Relaxed structures from a DFT study of Nb on Ru's site at the I2 stacking fault on (0001) in Ru (P63/mmc)

They can include metastable forms and reference structures, such as a clean host or a free molecule. Learned potentials proposed many of the starting structures, and made any amorphous part.

A guest at one site (NbRu143), relaxed in r2SCAN:
144
Lattice="8.1128 -4.6839 0 0 9.3679 0 -1.3521 -0.7807 25.6536" pbc="T T T"
Ru 6.763 -3.902 2.084
Ru 2.705 -1.561 2.084
Ru 5.411 -1.561 2.083
Ru 1.353 0.781 2.093
Ru 4.058 0.782 2.085
Ru 6.762 0.782 2.085
Ru 0.001 3.123 2.084
Ru 2.706 3.123 2.085
Ru 5.409 3.123 2.083
Ru 1.354 5.466 2.083
Ru 4.058 5.465 2.085
Ru 0.002 7.808 2.084
Ru 4.062 -2.342 4.214
Ru 6.765 -2.339 4.221
Ru 0.004 0.002 4.217
Ru 2.708 0.002 4.218
Ru 5.415 0.002 4.214
Ru 1.356 2.344 4.218
Ru 4.06 2.344 4.221
Ru 6.763 2.342 4.214
Ru 0.003 4.689 4.214
Ru 2.709 4.689 4.214
Ru 5.41 4.685 4.214
Ru 1.356 7.028 4.221
Ru 6.757 -3.897 6.344
Ru 2.702 -1.567 6.345
Ru 4.061 0.786 6.346
Ru -0.006 3.124 6.345
Ru 2.711 3.124 6.346
Ru 0.004 7.801 6.344
Ru 5.411 -1.562 6.359
Ru 1.353 0.781 6.363
Ru 6.762 0.781 6.355
Ru 5.406 3.121 6.358
Ru 1.353 5.468 6.359
Ru 4.057 5.465 6.355
Ru 4.06 -2.341 8.464
Ru 6.772 -2.346 8.479
Ru -0.008 -0.005 8.451
Ru 2.716 -0.004 8.454
Ru 5.411 0.001 8.465
Ru 4.051 2.339 8.477
Ru 6.763 2.343 8.464
Ru 1.354 2.354 8.454
Ru 0.002 4.686 8.464
Ru 2.706 4.686 8.465
Ru 5.411 4.685 8.464
Ru 1.354 7.038 8.479
Ru 6.708 -3.913 10.61
Ru 2.723 -1.602 10.61
Ru 5.397 -1.564 10.601
Nb 1.34 0.774 10.644
Ru 4.091 0.77 10.61
Ru 6.749 0.775 10.606
Ru 5.402 3.119 10.602
Ru -0.025 3.159 10.61
Ru 2.712 3.158 10.61
Ru 1.344 5.456 10.601
Ru 4.046 5.457 10.606
Ru -0.035 7.766 10.61
Ru 5.434 -3.107 12.843
Ru 4.051 -0.768 12.832
Ru 6.769 -0.793 12.841
Ru 5.402 1.578 12.84
Ru 1.36 3.892 12.832
Ru 4.067 3.889 12.84
Ru 6.782 3.916 12.835
Ru 0.026 6.259 12.843
Ru 2.698 6.259 12.841
Ru 1.364 -0.813 12.872
Ru -0.022 1.588 12.872
Ru 2.741 1.582 12.868
Ru 4.052 -2.344 14.974
Ru 6.751 -2.34 14.987
Ru -0.003 -0.002 14.981
Ru 2.704 -0.002 14.982
Ru 5.406 0.001 14.974
Ru 1.351 2.343 14.982
Ru 4.06 2.344 14.986
Ru 6.761 2.34 14.974
Ru -0.004 4.681 14.974
Ru 2.704 4.681 14.974
Ru 5.407 4.685 14.974
Ru 1.349 7.017 14.987
Ru 5.405 -3.123 17.088
Ru 1.351 -0.78 17.092
Ru 4.056 -0.781 17.084
Ru 6.759 -0.778 17.087
Ru 0 1.56 17.092
Ru 2.703 1.561 17.094
Ru 5.41 1.561 17.087
Ru 1.352 3.903 17.084
Ru 4.057 3.905 17.087
Ru 6.76 3.903 17.083
Ru -0.002 6.243 17.088
Ru 2.705 6.242 17.087
Ru 4.052 -2.344 19.225
Ru 6.756 -2.344 19.224
Ru -0.005 -0.003 19.227
Ru 2.701 -0.003 19.226
Ru 5.405 -0.002 19.226
Ru 1.348 2.341 19.226
Ru 4.053 2.34 19.223
Ru 6.757 2.34 19.226
Ru -0.004 4.682 19.225
Ru 2.701 4.682 19.226
Ru 5.406 4.682 19.226
Ru 1.348 7.023 19.224
Ru 5.407 -3.123 21.359
Ru 1.351 -0.782 21.358
Ru 4.055 -0.782 21.356
Ru 6.759 -0.781 21.357
Ru -0.001 1.561 21.358
Ru 2.704 1.561 21.359
Ru 5.407 1.56 21.357
Ru 1.351 3.903 21.356
Ru 4.055 3.902 21.357
Ru 6.759 3.903 21.358
Ru -0.001 6.244 21.359
Ru 2.703 6.244 21.357
Ru 4.054 -2.343 23.484
Ru 6.758 -2.343 23.483
Ru -0.002 -0.001 23.482
Ru 2.702 -0.001 23.483
Ru 5.406 -0.001 23.486
Ru 1.35 2.341 23.483
Ru 4.054 2.341 23.483
Ru 6.759 2.341 23.484
Ru -0.002 4.683 23.484
Ru 2.702 4.682 23.486
Ru 5.406 4.683 23.484
Ru 1.35 7.024 23.483
Ru 2.706 -3.122 25.611
Ru 5.412 -3.121 25.612
Ru -1.349 -0.779 25.61
Ru 1.353 -0.779 25.61
Ru 4.058 -0.779 25.611
Ru 0.002 1.562 25.61
Ru 2.706 1.562 25.612
Ru 5.411 1.563 25.611
Ru -1.35 3.904 25.611
Ru 1.355 3.904 25.611
Ru 4.059 3.905 25.611
Ru 0.003 6.247 25.612

A guest at one site (NbRu143), relaxed in r2SCAN:
144
Lattice="8.1128 -4.6839 0 0 9.3679 0 -1.3521 -0.7807 25.6536" pbc="T T T"
Ru 6.762 -3.902 2.086
Ru 2.705 -1.56 2.084
Ru 5.409 -1.559 2.08
Ru 1.354 0.782 2.087
Ru 4.059 0.782 2.08
Ru 6.762 0.78 2.08
Ru 0.002 3.122 2.084
Ru 2.707 3.124 2.08
Ru 5.411 3.124 2.084
Ru 1.354 5.464 2.08
Ru 4.057 5.466 2.08
Ru 0.001 7.807 2.086
Ru 4.06 -2.339 4.217
Ru 6.769 -2.33 4.206
Ru 0.004 0.002 4.231
Ru 2.715 -0.006 4.206
Ru 5.413 0.002 4.215
Ru 4.061 2.345 4.217
Ru 6.755 2.342 4.207
Ru 1.353 2.354 4.206
Ru 0.004 4.685 4.217
Ru 2.709 4.686 4.215
Ru 5.406 4.679 4.207
Ru 1.367 7.027 4.206
Ru 6.748 -3.894 6.336
Ru 1.368 0.79 6.335
Ru 0.002 7.791 6.336
Ru 2.699 -1.558 6.36
Ru 5.407 -1.56 6.354
Ru 4.058 0.783 6.354
Ru 6.762 0.779 6.354
Ru 0 3.117 6.36
Ru 2.707 3.123 6.354
Ru 5.415 3.126 6.36
Ru 1.352 5.462 6.354
Ru 4.056 5.467 6.354
Ru 4.059 -2.34 8.47
Ru 6.758 -2.318 8.474
Nb 0.003 0.002 8.501
Ru 2.73 -0.007 8.475
Ru 5.411 0.001 8.475
Ru 4.058 2.343 8.469
Ru 6.745 2.328 8.475
Ru 1.359 2.368 8.475
Ru 0.002 4.685 8.47
Ru 2.707 4.685 8.475
Ru 5.389 4.678 8.475
Ru 1.372 7.011 8.474
Ru 2.683 -1.562 10.606
Ru 5.392 -1.573 10.61
Ru 4.045 0.786 10.61
Ru 6.761 0.772 10.61
Ru -0.011 3.105 10.606
Ru 2.703 3.11 10.61
Ru 5.409 3.123 10.607
Ru 1.334 5.456 10.61
Ru 4.049 5.469 10.61
Ru 6.714 -3.887 10.652
Ru 1.38 0.797 10.656
Ru -0.009 7.759 10.652
Ru 5.409 -3.112 12.846
Ru 1.354 -0.773 12.842
Ru 4.069 -0.771 12.847
Ru 6.765 -0.775 12.846
Ru 0.008 1.559 12.842
Ru 2.719 1.57 12.843
Ru 5.421 1.563 12.847
Ru 1.366 3.91 12.847
Ru 4.064 3.913 12.847
Ru 6.776 3.912 12.843
Ru 0.009 6.24 12.846
Ru 2.711 6.246 12.846
Ru 4.053 -2.342 14.973
Ru 6.757 -2.343 14.979
Ru -0.002 -0.001 14.977
Ru 2.703 -0.001 14.978
Ru 5.406 -0.001 14.973
Ru 1.35 2.342 14.978
Ru 4.055 2.341 14.973
Ru 6.758 2.34 14.978
Ru -0.002 4.681 14.973
Ru 2.702 4.682 14.973
Ru 5.406 4.683 14.978
Ru 1.349 7.024 14.979
Ru 5.407 -3.123 17.086
Ru 1.352 -0.782 17.087
Ru 4.056 -0.78 17.088
Ru 6.759 -0.781 17.087
Ru -0.001 1.562 17.087
Ru 2.703 1.561 17.085
Ru 5.408 1.561 17.088
Ru 1.352 3.902 17.088
Ru 4.056 3.903 17.088
Ru 6.759 3.902 17.087
Ru -0.001 6.244 17.086
Ru 2.703 6.244 17.087
Ru 4.052 -2.343 19.222
Ru 6.756 -2.346 19.225
Ru -0.005 -0.003 19.223
Ru 2.7 -0.002 19.223
Ru 5.404 -0.003 19.222
Ru 1.349 2.339 19.223
Ru 4.053 2.34 19.224
Ru 6.757 2.34 19.225
Ru -0.003 4.681 19.222
Ru 2.7 4.681 19.222
Ru 5.405 4.682 19.225
Ru 1.347 7.024 19.225
Ru 5.407 -3.122 21.355
Ru 1.351 -0.782 21.355
Ru 4.055 -0.781 21.355
Ru 6.759 -0.782 21.354
Ru -0.002 1.561 21.355
Ru 2.703 1.561 21.354
Ru 5.407 1.56 21.355
Ru 1.351 3.902 21.355
Ru 4.054 3.902 21.355
Ru 6.76 3.903 21.355
Ru 0 6.243 21.355
Ru 2.703 6.244 21.354
Ru 4.054 -2.343 23.481
Ru 6.758 -2.344 23.482
Ru -0.003 -0.002 23.481
Ru 2.702 -0.001 23.482
Ru 5.407 -0.001 23.481
Ru 1.35 2.341 23.482
Ru 4.055 2.341 23.482
Ru 6.759 2.342 23.482
Ru -0.002 4.683 23.481
Ru 2.702 4.683 23.481
Ru 5.408 4.682 23.482
Ru 1.349 7.025 23.482
Ru 2.706 -3.121 25.607
Ru 5.412 -3.121 25.609
Ru -1.349 -0.779 25.617
Ru 1.354 -0.78 25.608
Ru 4.059 -0.779 25.609
Ru 0.001 1.563 25.608
Ru 2.707 1.563 25.607
Ru 5.411 1.564 25.609
Ru -1.35 3.904 25.607
Ru 1.355 3.905 25.609
Ru 4.06 3.904 25.609
Ru 0.003 6.247 25.609

A guest at one site (NbRu143), relaxed in r2SCAN:
144
Lattice="8.1128 -4.6839 0 0 9.3679 0 -1.3521 -0.7807 25.6536" pbc="T T T"
Ru 6.756 -3.895 2.073
Ru 2.702 -1.57 2.073
Ru 5.41 -1.561 2.082
Ru 1.354 0.782 2.098
Ru 4.064 0.789 2.073
Ru 6.762 0.781 2.08
Ru -0.008 3.125 2.073
Ru 2.715 3.125 2.073
Ru 5.41 3.123 2.081
Ru 1.354 5.466 2.082
Ru 4.058 5.465 2.08
Ru 0.005 7.798 2.073
Ru 4.063 -2.339 4.215
Ru 6.769 -2.341 4.222
Ru -0.014 -0.008 4.191
Ru 2.726 -0.009 4.193
Ru 5.412 0 4.215
Ru 4.057 2.343 4.222
Ru 6.762 2.346 4.215
Ru 1.356 2.365 4.193
Ru 0.006 4.688 4.215
Ru 2.706 4.688 4.215
Ru 5.413 4.683 4.215
Ru 1.357 7.033 4.222
Ru 6.735 -3.895 6.36
Ru 2.711 -1.588 6.361
Ru 5.408 -1.561 6.362
Nb 1.353 0.781 6.368
Ru 4.083 0.789 6.361
Ru 6.761 0.781 6.364
Ru -0.019 3.142 6.361
Ru 2.725 3.141 6.361
Ru 5.409 3.123 6.363
Ru 1.352 5.464 6.362
Ru 4.057 5.465 6.364
Ru -0.006 7.78 6.36
Ru 4.062 -2.34 8.482
Ru 6.768 -2.344 8.476
Ru -0.015 -0.009 8.502
Ru 2.723 -0.009 8.501
Ru 5.412 -0.002 8.482
Ru 4.054 2.341 8.477
Ru 6.76 2.344 8.482
Ru 1.354 2.363 8.501
Ru 0.004 4.688 8.482
Ru 2.704 4.688 8.482
Ru 5.41 4.682 8.482
Ru 1.354 7.033 8.476
Ru 6.741 -3.906 10.628
Ru 2.697 -1.578 10.629
Ru 5.399 -1.566 10.611
Ru 1.343 0.775 10.589
Ru 4.058 0.778 10.629
Ru 6.751 0.775 10.615
Ru -0.018 3.124 10.629
Ru 2.703 3.125 10.629
Ru 5.399 3.117 10.611
Ru 1.343 5.459 10.611
Ru 4.046 5.459 10.615
Ru -0.012 7.791 10.628
Ru 5.42 -3.119 12.843
Ru 1.361 -0.777 12.846
Ru 4.064 -0.774 12.841
Ru 6.773 -0.775 12.842
Ru 0.008 1.567 12.846
Ru 2.715 1.567 12.847
Ru 5.415 1.564 12.841
Ru 1.361 3.906 12.841
Ru 4.062 3.908 12.841
Ru 6.775 3.911 12.842
Ru 0.009 6.253 12.843
Ru 2.716 6.253 12.842
Ru 4.054 -2.343 14.975
Ru 6.758 -2.343 14.974
Ru -0.002 -0.001 14.975
Ru 2.702 -0.001 14.975
Ru 5.407 -0.001 14.976
Ru 1.35 2.341 14.975
Ru 4.055 2.341 14.974
Ru 6.759 2.34 14.975
Ru -0.002 4.682 14.975
Ru 2.703 4.683 14.976
Ru 5.406 4.683 14.975
Ru 1.35 7.024 14.974
Ru 5.408 -3.123 17.086
Ru 1.352 -0.781 17.086
Ru 4.056 -0.781 17.085
Ru 6.759 -0.781 17.085
Ru -0.001 1.561 17.086
Ru 2.704 1.561 17.086
Ru 5.409 1.561 17.085
Ru 1.352 3.903 17.085
Ru 4.056 3.904 17.085
Ru 6.76 3.903 17.085
Ru -0.001 6.245 17.086
Ru 2.704 6.244 17.085
Ru 4.052 -2.344 19.221
Ru 6.756 -2.344 19.221
Ru -0.004 -0.002 19.223
Ru 2.7 -0.002 19.221
Ru 5.404 -0.003 19.222
Ru 1.348 2.34 19.221
Ru 4.053 2.34 19.22
Ru 6.757 2.34 19.221
Ru -0.004 4.681 19.221
Ru 2.7 4.681 19.222
Ru 5.405 4.682 19.221
Ru 1.348 7.023 19.221
Ru 5.407 -3.123 21.353
Ru 1.35 -0.781 21.353
Ru 4.055 -0.782 21.352
Ru 6.759 -0.781 21.352
Ru -0.002 1.56 21.353
Ru 2.703 1.56 21.353
Ru 5.407 1.561 21.352
Ru 1.351 3.902 21.352
Ru 4.055 3.903 21.352
Ru 6.76 3.903 21.352
Ru -0.002 6.244 21.353
Ru 2.703 6.244 21.352
Ru 4.054 -2.343 23.479
Ru 6.757 -2.344 23.479
Ru -0.002 -0.001 23.486
Ru 2.701 0 23.479
Ru 5.406 -0.001 23.48
Ru 1.351 2.34 23.479
Ru 4.054 2.34 23.478
Ru 6.76 2.341 23.479
Ru -0.002 4.683 23.479
Ru 2.702 4.683 23.48
Ru 5.407 4.684 23.479
Ru 1.348 7.024 23.479
Ru 2.708 -3.122 25.604
Ru 5.411 -3.122 25.608
Ru -1.35 -0.779 25.609
Ru 1.355 -0.78 25.609
Ru 4.06 -0.78 25.604
Ru 0.002 1.563 25.609
Ru 2.706 1.562 25.608
Ru 5.41 1.562 25.604
Ru -1.35 3.906 25.604
Ru 1.355 3.906 25.604
Ru 4.058 3.904 25.604
Ru 0.002 6.247 25.608

A guest at one site (NbRu143), relaxed in r2SCAN:
144
Lattice="8.1128 -4.6839 0 0 9.3679 0 -1.3521 -0.7807 25.6536" pbc="T T T"
Ru 6.736 -3.895 2.089
Ru 2.712 -1.588 2.089
Ru 5.409 -1.56 2.088
Nb 1.354 0.782 2.093
Ru 4.084 0.789 2.089
Ru 6.762 0.782 2.089
Ru -0.019 3.143 2.089
Ru 2.726 3.143 2.089
Ru 5.411 3.124 2.088
Ru 1.353 5.464 2.088
Ru 4.058 5.465 2.089
Ru -0.005 7.781 2.089
Ru 4.063 -2.339 4.231
Ru 6.769 -2.342 4.223
Ru 5.413 -0.001 4.231
Ru 4.057 2.342 4.224
Ru 6.762 2.346 4.231
Ru 0.006 4.688 4.231
Ru 2.706 4.688 4.231
Ru 5.412 4.683 4.231
Ru 1.357 7.033 4.223
Ru -0.014 -0.008 4.253
Ru 2.726 -0.008 4.251
Ru 1.355 2.365 4.251
Ru 6.755 -3.895 6.377
Ru 2.701 -1.57 6.379
Ru 5.409 -1.561 6.368
Ru 1.353 0.781 6.355
Ru 4.063 0.789 6.378
Ru 6.761 0.781 6.371
Ru -0.009 3.124 6.379
Ru 2.714 3.124 6.378
Ru 5.409 3.123 6.369
Ru 1.353 5.465 6.368
Ru 4.057 5.465 6.371
Ru 0.004 7.798 6.377
Ru 4.06 -2.342 8.483
Ru 6.763 -2.342 8.48
Ru 0.002 0.001 8.478
Ru 2.706 0.001 8.479
Ru 5.412 0 8.483
Ru 1.354 2.343 8.479
Ru 4.058 2.343 8.481
Ru 6.761 2.343 8.483
Ru 0.002 4.687 8.483
Ru 2.706 4.687 8.483
Ru 5.409 4.684 8.483
Ru 1.354 7.028 8.48
Ru 6.751 -3.909 10.613
Ru 2.694 -1.568 10.614
Ru 5.397 -1.565 10.615
Ru 1.341 0.774 10.6
Ru 4.047 0.774 10.614
Ru 6.75 0.775 10.611
Ru -0.011 3.117 10.614
Ru 2.694 3.118 10.614
Ru 5.4 3.118 10.616
Ru 1.343 5.457 10.615
Ru 4.046 5.459 10.611
Ru -0.01 7.801 10.613
Ru 5.42 -3.116 12.841
Ru 1.364 -0.777 12.84
Ru 4.066 -0.777 12.837
Ru 6.771 -0.777 12.839
Ru 0.009 1.57 12.84
Ru 2.715 1.567 12.84
Ru 5.416 1.569 12.839
Ru 1.361 3.91 12.837
Ru 4.067 3.906 12.839
Ru 6.77 3.909 12.838
Ru 0.012 6.252 12.841
Ru 2.713 6.253 12.839
Ru 4.054 -2.343 14.97
Ru 6.759 -2.343 14.97
Ru -0.002 -0.001 14.969
Ru 2.702 -0.001 14.97
Ru 5.406 -0.001 14.97
Ru 1.35 2.34 14.97
Ru 4.054 2.341 14.969
Ru 6.759 2.341 14.97
Ru -0.002 4.682 14.97
Ru 2.702 4.682 14.97
Ru 5.407 4.683 14.97
Ru 1.35 7.025 14.97
Ru 5.408 -3.123 17.08
Ru 1.35 -0.781 17.081
Ru 4.056 -0.781 17.079
Ru 6.759 -0.781 17.08
Ru -0.001 1.56 17.081
Ru 2.703 1.561 17.081
Ru 5.408 1.561 17.08
Ru 1.352 3.903 17.079
Ru 4.056 3.903 17.08
Ru 6.761 3.904 17.079
Ru -0.001 6.246 17.08
Ru 2.703 6.244 17.08
Ru 4.053 -2.344 19.215
Ru 6.755 -2.345 19.216
Ru -0.004 -0.002 19.226
Ru 2.7 -0.001 19.216
Ru 5.405 -0.002 19.217
Ru 1.349 2.339 19.216
Ru 4.052 2.34 19.214
Ru 6.758 2.34 19.216
Ru -0.004 4.682 19.215
Ru 2.701 4.682 19.217
Ru 5.406 4.683 19.216
Ru 1.347 7.023 19.216
Ru 5.407 -3.124 21.35
Ru 4.057 -0.782 21.346
Ru 6.759 -0.78 21.346
Ru 2.703 1.561 21.35
Ru 5.406 1.559 21.346
Ru 1.351 3.904 21.346
Ru 4.054 3.902 21.346
Ru -0.002 6.244 21.35
Ru 2.704 6.243 21.346
Ru 1.352 -0.782 21.351
Ru -0.001 1.561 21.351
Ru 6.759 3.902 21.351
Ru 4.055 -2.343 23.478
Ru 6.748 -2.342 23.467
Ru -0.002 -0.001 23.49
Ru 2.708 0.007 23.468
Ru 5.406 -0.002 23.476
Ru 1.36 2.342 23.468
Ru 4.054 2.341 23.478
Ru 6.763 2.331 23.468
Ru -0.002 4.683 23.478
Ru 2.702 4.683 23.476
Ru 5.4 4.691 23.468
Ru 1.345 7.015 23.467
Ru 2.709 -3.121 25.605
Ru 5.416 -3.123 25.613
Ru 1.371 -0.789 25.585
Ru 4.059 -0.782 25.605
Ru 0.002 1.582 25.585
Ru 2.703 1.561 25.612
Ru 5.408 1.563 25.604
Ru -1.348 3.907 25.605
Ru 1.353 3.907 25.605
Ru 4.058 3.902 25.604
Ru 6.746 3.895 25.584
Ru 0.003 6.252 25.613

A guest at one site (NbRu143), relaxed in r2SCAN:
144
Lattice="8.1128 -4.6839 0 0 9.3679 0 -1.3521 -0.7807 25.6536" pbc="T T T"
Ru 6.745 -3.892 2.119
Ru 2.702 -1.559 2.09
Ru 5.407 -1.562 2.097
Ru 1.371 0.792 2.119
Ru 4.058 0.785 2.097
Ru 6.764 0.78 2.097
Ru 0.001 3.119 2.09
Ru 2.708 3.122 2.097
Ru 5.413 3.125 2.09
Ru 1.351 5.463 2.097
Ru 4.057 5.468 2.097
Ru 0.002 7.787 2.119
Ru 4.06 -2.339 4.229
Ru 6.769 -2.33 4.24
Ru 0.004 0.002 4.214
Ru 2.715 -0.006 4.239
Ru 5.413 0.002 4.232
Ru 4.061 2.345 4.23
Ru 6.754 2.343 4.239
Ru 1.352 2.354 4.239
Ru 0.004 4.686 4.229
Ru 2.708 4.686 4.232
Ru 5.406 4.678 4.239
Ru 1.367 7.027 4.24
Ru 6.761 -3.903 6.366
Ru 2.704 -1.56 6.368
Ru 5.408 -1.56 6.371
Ru 1.353 0.781 6.366
Ru 4.059 0.782 6.371
Ru 6.761 0.779 6.37
Ru 0.001 3.122 6.368
Ru 2.706 3.124 6.371
Ru 5.41 3.123 6.367
Ru 1.353 5.463 6.371
Ru 4.055 5.465 6.37
Ru 0.001 7.806 6.366
Ru 4.058 -2.341 8.48
Ru 6.764 -2.34 8.479
Ru 0.002 0.001 8.474
Ru 2.706 0 8.48
Ru 5.41 0.001 8.479
Ru 1.353 2.344 8.48
Ru 4.059 2.344 8.48
Ru 6.762 2.344 8.479
Ru 0.002 4.685 8.48
Ru 2.706 4.685 8.479
Ru 5.411 4.684 8.479
Ru 1.356 7.028 8.479
Ru 6.75 -3.908 10.61
Ru 2.693 -1.567 10.61
Ru 5.399 -1.567 10.61
Ru 1.342 0.775 10.61
Ru 4.047 0.776 10.61
Ru 6.752 0.776 10.611
Ru -0.01 3.116 10.61
Ru 2.695 3.117 10.61
Ru 5.4 3.118 10.61
Ru 1.342 5.459 10.61
Ru 4.048 5.46 10.611
Ru -0.009 7.799 10.61
Ru 5.418 -3.115 12.836
Ru 1.362 -0.776 12.836
Ru 4.067 -0.774 12.837
Ru 6.77 -0.774 12.836
Ru 0.009 1.567 12.836
Ru 2.713 1.567 12.835
Ru 5.418 1.566 12.836
Ru 1.363 3.91 12.837
Ru 4.066 3.909 12.836
Ru 6.772 3.91 12.838
Ru 0.011 6.25 12.836
Ru 2.715 6.25 12.836
Ru 4.054 -2.343 14.967
Ru 6.759 -2.343 14.968
Ru -0.003 -0.002 14.968
Ru 2.702 -0.001 14.967
Ru 5.407 -0.001 14.967
Ru 1.35 2.34 14.967
Ru 4.055 2.341 14.967
Ru 6.759 2.342 14.967
Ru -0.002 4.683 14.967
Ru 2.703 4.683 14.967
Ru 5.408 4.682 14.967
Ru 1.35 7.025 14.968
Ru 5.408 -3.123 17.077
Ru 1.351 -0.782 17.077
Ru 4.056 -0.781 17.078
Ru 6.76 -0.781 17.076
Ru -0.001 1.561 17.077
Ru 2.704 1.561 17.076
Ru 5.408 1.562 17.077
Ru 1.352 3.903 17.078
Ru 4.056 3.902 17.077
Ru 6.76 3.903 17.086
Ru 0 6.245 17.077
Ru 2.703 6.245 17.076
Ru 4.051 -2.343 19.212
Ru 6.757 -2.345 19.216
Ru -0.004 -0.002 19.218
Ru 2.702 -0.002 19.212
Ru 5.404 -0.004 19.212
Ru 1.349 2.341 19.212
Ru 4.053 2.34 19.216
Ru 6.757 2.339 19.218
Ru -0.004 4.68 19.212
Ru 2.699 4.682 19.212
Ru 5.404 4.682 19.218
Ru 1.347 7.024 19.216
Ru 5.41 -3.114 21.338
Ru 1.358 -0.789 21.339
Ru 4.055 -0.781 21.346
Ru 6.759 -0.782 21.349
Ru -0.005 1.571 21.339
Ru 2.703 1.56 21.349
Ru 5.397 1.558 21.34
Ru 1.351 3.902 21.346
Ru 4.048 3.895 21.34
Ru 0.009 6.242 21.338
Ru 2.703 6.245 21.349
Ru 6.759 3.902 21.363
Ru 4.051 -2.344 23.476
Ru 6.758 -2.348 23.484
Ru 0.014 0.008 23.453
Ru 2.702 0.001 23.477
Ru 5.408 -0.003 23.476
Ru 1.352 2.339 23.477
Ru 4.058 2.343 23.483
Ru 6.759 2.321 23.455
Ru -0.004 4.681 23.476
Ru 2.701 4.685 23.476
Ru 5.39 4.693 23.455
Ru 1.345 7.026 23.484
Ru 2.708 -3.122 25.613
Ru 5.405 -3.095 25.614
Nb -1.35 -0.78 25.618
Ru 1.38 -0.788 25.614
Ru 4.058 -0.779 25.613
Ru 5.391 1.544 25.613
Ru 0.008 1.589 25.614
Ru 2.706 1.562 25.613
Ru -1.35 3.906 25.613
Ru 1.354 3.904 25.613
Ru 4.033 3.897 25.613
Ru 0.022 6.228 25.614
